Relaxed crystal structures

PmCo2Si2 (I4/mmm), relaxed in r2SCAN:
{"group": "I4/mmm", "cell": {"a": 3.957, "c": 9.711}, "sites": [["Pm", "2a", 0, 0, 0], ["Co", "4d", 0, 0.5, 0.25], ["Si", "4e", 0, 0, 0.3654]]}
